Relaxed structures: InAs/In0.9375Ga0.0625As0.5P0.5 on In0.81Al0.19As(001)

Each layer is strained to the substrate's lattice, and an alloy is one quasirandom cell.

Bulk In0.9375Ga0.0625As0.5P0.5, strained in its (001) plane (8 As, 1 Ga, 15 In and 8 P atoms), relaxed in r2SCAN+rVV10:
32
Lattice="8.4938 0 0 0 8.4938 0 0 0 11.8017" pbc="T T T"
In 4.265 8.426 0.72
In 0.03 4.268 0.814
In 4.218 4.312 0.767
In 8.474 8.474 0.767
P 2.14 4.265 2.243
As 2.139 8.482 2.244
As 6.356 4.357 2.323
As 6.354 8.377 2.329
In 6.323 2.123 3.737
In 2.173 2.174 3.694
In 2.124 6.327 3.74
Ga 6.365 6.363 3.782
P 4.336 6.356 5.102
P 8.402 6.354 5.098
As 0.015 2.136 5.187
P 4.233 2.138 5.191
In 4.264 4.27 6.609
In 0.027 8.423 6.608
In 4.222 8.471 6.564
In 8.475 4.315 6.653
P 2.137 4.273 8.055
P 6.355 4.263 8.086
P 2.139 8.467 8.058
As 6.357 8.482 8.093
In 2.127 2.125 9.488
In 6.369 2.175 9.548
In 2.171 6.368 9.53
In 6.322 6.323 9.586
As 0.016 6.355 11.035
P 4.23 6.353 11.038
As 0.009 2.139 11.068
As 4.24 2.137 11.072

A superlattice of the two layers (36 As, 2 Ga, 46 In and 12 P atoms), relaxed in r2SCAN:
96
Lattice="8.4938 0 0 0 8.4938 0 0 0 36.2374" pbc="T T T"
In 4.262 8.468 0.738
In 4.271 4.272 0.751
In 8.469 4.305 0.777
In 8.478 8.435 0.763
As 2.13 4.276 2.282
As 6.363 4.257 2.332
As 2.13 8.464 2.28
As 6.363 8.484 2.313
In 2.123 2.123 3.808
In 6.37 2.119 3.849
In 2.131 6.37 3.861
In 6.362 6.375 3.871
As 0.011 2.122 5.381
As 4.236 2.122 5.382
As 0.003 6.372 5.4
As 4.244 6.372 5.415
In 0.004 0.004 6.94
In 4.243 0.007 6.945
In 0.003 4.243 6.938
In 4.244 4.24 6.943
As 2.122 0.001 8.491
As 6.372 0.002 8.485
As 2.122 4.246 8.491
As 6.372 4.245 8.485
In 2.123 2.123 10.036
In 6.371 2.123 10.033
In 2.123 6.371 10.037
In 6.371 6.371 10.034
As -0.001 2.122 11.576
As 4.248 2.122 11.579
As 0 6.372 11.585
As 4.247 6.372 11.585
In -0.001 0.006 13.13
In 4.248 0.004 13.133
In 0.004 4.241 13.123
In 4.243 4.243 13.126
As 2.122 0.016 14.678
As 6.372 0.009 14.68
As 2.122 4.23 14.676
As 6.372 4.238 14.66
In 6.37 2.134 16.231
In 2.113 6.37 16.195
In 6.381 6.36 16.198
In 2.124 2.123 16.256
As 0.002 6.36 17.748
As 4.245 6.359 17.717
As 4.263 2.133 17.797
As 8.478 2.134 17.797
In 0.017 4.268 19.337
In 4.233 4.284 19.316
In 4.271 8.457 19.282
In 8.468 8.473 19.302
P 2.132 4.26 20.77
As 2.131 8.487 20.787
As 6.363 4.354 20.876
As 6.362 8.38 20.883
In 2.164 2.177 22.244
In 6.33 2.123 22.295
In 2.123 6.324 22.275
Ga 6.365 6.362 22.334
P 4.332 6.355 23.65
P 8.406 6.353 23.649
As 0.016 2.137 23.75
P 4.231 2.139 23.738
In 4.221 8.471 25.116
In 4.262 4.269 25.163
In 8.476 4.316 25.212
In 0.027 8.421 25.166
P 2.138 4.273 26.615
P 6.354 4.265 26.644
P 2.14 8.466 26.615
As 6.355 8.482 26.651
In 2.127 2.124 28.048
In 6.369 2.177 28.11
In 6.322 6.323 28.149
In 2.172 6.368 28.091
As 0.01 2.141 29.633
As 4.238 2.138 29.636
As 0.018 6.353 29.6
P 4.229 6.352 29.601
In 4.215 4.313 31.137
In 4.265 8.425 31.085
In 8.474 8.475 31.134
In 0.036 4.267 31.188
P 2.142 4.267 32.63
As 2.14 8.479 32.612
As 6.355 4.36 32.69
As 6.353 8.376 32.694
In 6.314 2.124 34.097
In 2.183 2.163 34.073
In 2.124 6.337 34.128
Ga 6.365 6.364 34.158
As 0.007 2.129 35.548
P 4.345 6.364 35.488
P 8.392 6.364 35.482
P 4.242 2.13 35.58
